Relaxed crystal structures

Co2FeGa (Cmcm), relaxed in revTPSS:
{"group": "Cmcm", "cell": {"a": 5.588, "b": 8.045, "c": 3.983}, "sites": [["Ga", "4c", 0, 0.37, 0.25], ["Fe", "4c", 0, 0.8708, 0.25], ["Co", "8g", 0.2442, 0.1214, 0.25]]}

WFe3Co8Ga4 (P4/mmm), relaxed in r2SCAN:
{"group": "P4/mmm", "cell": {"a": 8.077, "c": 2.899}, "sites": [["W", "1a", 0, 0, 0], ["Fe", "2f", 0, 0.5, 0], ["Fe", "1c", 0.5, 0.5, 0], ["Ga", "4j", 0.253, 0.253, 0], ["Co", "4m", 0.2548, 0, 0.5], ["Co", "4o", 0.2492, 0.5, 0.5]]}

WFe2Co9Ga4 (P4/mmm), relaxed in r2SCAN:
{"group": "P4/mmm", "cell": {"a": 5.768, "c": 5.706}, "sites": [["W", "1a", 0, 0, 0], ["Fe", "2f", 0, 0.5, 0], ["Ga", "1c", 0.5, 0.5, 0], ["Ga", "1b", 0, 0, 0.5], ["Ga", "2e", 0, 0.5, 0.5], ["Co", "1d", 0.5, 0.5, 0.5], ["Co", "8r", 0.2531, 0.2531, 0.2481]]}

WFe3Co8Ga4 (P4/mmm), relaxed in r2SCAN:
{"group": "P4/mmm", "cell": {"a": 4.09, "c": 11.35}, "sites": [["W", "1a", 0, 0, 0], ["Fe", "1c", 0.5, 0.5, 0], ["Co", "4i", 0, 0.5, 0.1246], ["Ga", "2g", 0, 0, 0.2523], ["Fe", "2h", 0.5, 0.5, 0.2564], ["Co", "4i", 0, 0.5, 0.374], ["Ga", "1b", 0, 0, 0.5], ["Ga", "1d", 0.5, 0.5, 0.5]]}

TaFe3Co8Ga4 (P4/mmm), relaxed in r2SCAN:
{"group": "P4/mmm", "cell": {"a": 4.085, "c": 11.444}, "sites": [["Ta", "1a", 0, 0, 0], ["Fe", "1c", 0.5, 0.5, 0], ["Co", "4i", 0, 0.5, 0.1279], ["Ga", "2g", 0, 0, 0.2552], ["Fe", "2h", 0.5, 0.5, 0.2573], ["Co", "4i", 0, 0.5, 0.3751], ["Ga", "1b", 0, 0, 0.5], ["Ga", "1d", 0.5, 0.5, 0.5]]}
